Relaxed surfaces of BaCaPCl (R3m)

Miller indices refer to the conventional cell with roughly a = 4.4 Å, c = 21.6 Å. A slab's termination, or an adsorbate's site, needn't be the most stable one. Unless it was free, the lattice is the bulk crystal's, which may come from another functional.

A (0001) slab (4 Ba, 4 Ca, 4 Cl and 4 P atoms), relaxed in r2SCAN with the first 6 atoms held:
16
Lattice="4.4164 0 0 0 7.6494 0 0 0 30.2015" pbc="T T F"
Ba 0 0 12.943
Ba 2.208 3.825 12.943
Cl 0 2.55 15.101
Cl 2.208 6.374 15.101
Ca 2.208 1.275 17.009
Ca 0 5.1 17.009
Cl 0 0.142 8.248
Ca 2.208 6.565 9.729
Ca 0 2.391 9.896
P 0 5.066 11.065
P 2.208 1.298 11.285
P 2.208 3.837 18.396
P 0 7.64 18.352
Ba 2.208 6.442 20.1
Ba 0 2.476 20.203
Cl 2.208 1.222 22.034

A (11-20) slab (7 Ba, 7 Ca, 7 Cl and 7 P atoms), relaxed in r2SCAN:
28
Lattice="7.6494 0 0 2.5498 7.2007 0 0 0 29.0491" pbc="T T F"
Ba 10.058 6.972 7.696
P 7.571 5.335 7.89
Cl 2.883 2.348 8.143
Ca 5.255 3.907 8.39
Cl 6.528 1.957 9.893
Ba 3.817 0.016 9.996
Ca 8.923 4.028 10.021
P 3.753 5.521 10.072
Ba 7.56 0.058 12.292
P 7.594 5.378 12.296
Cl 2.59 2.198 12.351
Ca 4.995 4.163 12.392
Ba 3.806 0.023 14.525
Cl 6.27 2.197 14.525
Ca 8.871 4.089 14.525
P 3.74 5.52 14.525
Cl 2.59 2.198 16.698
Ca 4.995 4.163 16.657
Ba 7.56 0.058 16.757
P 7.594 5.378 16.753
Ca 8.923 4.028 19.029
P 3.753 5.521 18.977
Ba 3.817 0.016 19.053
Cl 6.528 1.957 19.156
Ca 5.255 3.907 20.659
Cl 2.883 2.348 20.906
P 7.571 5.335 21.159
Ba 10.058 6.972 21.354

A (0001) slab (2 Ba, 2 Ca, 2 Cl and 2 P atoms), relaxed in r2SCAN with the first 3 atoms held:
8
Lattice="4.4164 0 0 -2.2082 3.8247 0 0 0 28.2929" pbc="T T F"
Cl 0 0 13.192
Ca 0 2.55 15.101
P 2.208 1.275 16.444
Ca 0 0 8.126
P 0 2.55 9.323
Ba 2.208 1.275 11.252
Ba 0 0 18.544
Cl 0 2.55 20.148

A (10-14) slab (5 Ba, 5 Ca, 5 Cl and 5 P atoms), relaxed in r2SCAN with the first 4 atoms held:
20
Lattice="4.4164 0 0 0 8.8236 0 0 0 28.554" pbc="T T F"
Ca 0 4.786 14.142
Cl 2.208 2.492 14.205
P 2.208 6.62 14.406
Ba 0 8.818 14.412
Ba 0 4.358 8.091
Cl 2.208 7.042 8.07
P 2.208 2.18 8.197
Ca 0 0.47 8.282
Ca 2.208 2.623 11.033
Cl 0 0.299 11.125
P 0 4.426 11.241
Ba 2.208 6.603 11.296
Ca 2.208 7.038 17.318
P 0 0.072 17.476
Ba 2.208 2.292 17.532
Cl 0 4.775 17.502
Ca 0 0.42 20.274
Cl 2.208 6.862 20.372
P 2.208 2.273 20.634
Ba 0 4.377 20.79

A (10-17) slab (14 Ba, 14 Ca, 14 Cl and 14 P atoms), relaxed in r2SCAN with the first 26 atoms held:
56
Lattice="8.8328 0 0 -2.2082 11.4671 0 0 0 32.612" pbc="T T F"
Cl 2.208 4.88 12.703
Cl 6.625 4.88 12.703
Ba 0 2.533 13.582
Ba 4.416 2.533 13.582
P 2.208 0.416 14.175
P 6.625 0.416 14.175
Ca 2.208 10.047 14.42
Ca 6.625 10.047 14.42
Cl 0 7.857 15.105
Cl 4.416 7.857 15.105
Ba 2.208 5.51 15.984
Ba 6.625 5.51 15.984
P 0 3.393 16.577
P 4.416 3.393 16.577
Ca 2.208 1.557 16.822
Ca 6.625 1.557 16.822
Cl 2.208 10.833 17.507
Cl 6.625 10.833 17.507
Ba 0 8.486 18.385
Ba 4.416 8.486 18.385
P 2.208 6.369 18.979
P 6.625 6.369 18.979
Ca 0 4.534 19.224
Ca 4.416 4.534 19.224
Cl 2.208 2.343 19.909
Cl 6.625 2.343 19.909
Cl 0.001 10.107 8.01
Ba 2.122 7.891 8.704
Ba 6.716 7.886 8.703
P 4.418 5.898 9.386
P 0.005 5.846 9.459
Ca 2.241 4.248 9.95
Ca 6.603 4.243 9.961
Cl -0.06 2.085 10.374
Cl 4.447 2.111 10.371
Ba -0.004 11.072 11.052
Ba 4.418 11.096 11.211
P 6.616 8.95 11.686
P 2.215 8.952 11.686
Ca 4.416 7.148 11.97
Ca 0.001 7.156 12.032
Ba 4.413 0.027 20.695
Ba 0.002 0.002 20.825
P -0.022 9.322 21.355
P 4.436 9.333 21.352
Ca 6.613 7.433 21.539
Ca 2.215 7.533 21.724
Cl -0.037 5.229 22.222
Cl 4.465 5.24 22.259
Ba 2.161 3.023 23.283
Ba 6.671 3.004 23.287
P 4.41 1.056 23.601
P 0.005 0.852 23.807
Ca 0.186 10.566 23.902
Ca 4.227 10.569 23.901
Cl 2.211 8.625 24.527
